Relaxed crystal structures

Sc3MoN4 (P2/c), relaxed in r2SCAN+rVV10:
{"group": "P2/c", "cell": {"a": 5.445, "b": 6.264, "c": 5.384, "beta": 109.3}, "sites": [["Sc", "2e", 0, 0.1258, 0.25], ["Sc", "2e", 0, 0.6274, 0.25], ["Sc", "2f", 0.5, 0.3769, 0.25], ["Mo", "2f", 0.5, 0.8884, 0.25], ["N", "4g", 0.2492, 0.1271, 0.0007], ["N", "4g", 0.2532, 0.3715, 0.4998]]}

LiCa4B3N6 (Im-3m), relaxed in r2SCAN+rVV10:
{"group": "Im-3m", "cell": {"a": 7.062}, "sites": [["Li", "2a", 0, 0, 0], ["Ca", "8c", 0.25, 0.25, 0.25], ["B", "6b", 0, 0.5, 0.5], ["N", "12e", 0.3114, 0, 0]]}

NaCa4B3N6 (Im-3m), relaxed in r2SCAN+rVV10:
{"group": "Im-3m", "cell": {"a": 7.197}, "sites": [["Na", "2a", 0, 0, 0], ["Ca", "8c", 0.25, 0.25, 0.25], ["B", "6b", 0, 0.5, 0.5], ["N", "12e", 0.3153, 0, 0]]}

Li3AlN2 (Ia-3), relaxed in r2SCAN+rVV10:
{"group": "Ia-3", "cell": {"a": 9.41}, "sites": [["Li", "48e", 0.1515, 0.376, 0.1114], ["Al", "16c", 0.1155, 0.1155, 0.1155], ["N", "8a", 0, 0, 0], ["N", "24d", 0.2174, 0, 0.25]]}

LiSr4B3N6 (Im-3m), relaxed in r2SCAN+rVV10:
{"group": "Im-3m", "cell": {"a": 7.417}, "sites": [["Li", "2a", 0, 0, 0], ["Sr", "8c", 0.25, 0.25, 0.25], ["B", "6b", 0, 0.5, 0.5], ["N", "12e", 0.319, 0, 0]]}

LiBa4B3N6 (Im-3m), relaxed in r2SCAN+rVV10:
{"group": "Im-3m", "cell": {"a": 7.821}, "sites": [["Li", "2a", 0, 0, 0], ["Ba", "8c", 0.25, 0.25, 0.25], ["B", "6b", 0, 0.5, 0.5], ["N", "12e", 0.3275, 0, 0]]}

NaBa4B3N6 (Im-3m), relaxed in r2SCAN+rVV10:
{"group": "Im-3m", "cell": {"a": 7.876}, "sites": [["Na", "2a", 0, 0, 0], ["Ba", "8c", 0.25, 0.25, 0.25], ["B", "6b", 0, 0.5, 0.5], ["N", "12e", 0.3289, 0, 0]]}

NaSr4B3N6 (Im-3m), relaxed in r2SCAN+rVV10:
{"group": "Im-3m", "cell": {"a": 7.507}, "sites": [["Na", "2a", 0, 0, 0], ["Sr", "8c", 0.25, 0.25, 0.25], ["B", "6b", 0, 0.5, 0.5], ["N", "12e", 0.3215, 0, 0]]}

Ca4CuB3N6 (Im-3m), relaxed in r2SCAN+rVV10:
{"group": "Im-3m", "cell": {"a": 7.094}, "sites": [["Cu", "2a", 0, 0, 0], ["Ca", "8c", 0.25, 0.25, 0.25], ["B", "6b", 0, 0.5, 0.5], ["N", "12e", 0.3121, 0, 0]]}

LiSr4B3N6 (Im-3m), relaxed in PBEsol:
{"group": "Im-3m", "cell": {"a": 7.385}, "sites": [["Li", "2a", 0, 0, 0], ["Sr", "8c", 0.25, 0.25, 0.25], ["B", "6b", 0, 0.5, 0.5], ["N", "12e", 0.3175, 0, 0]]}
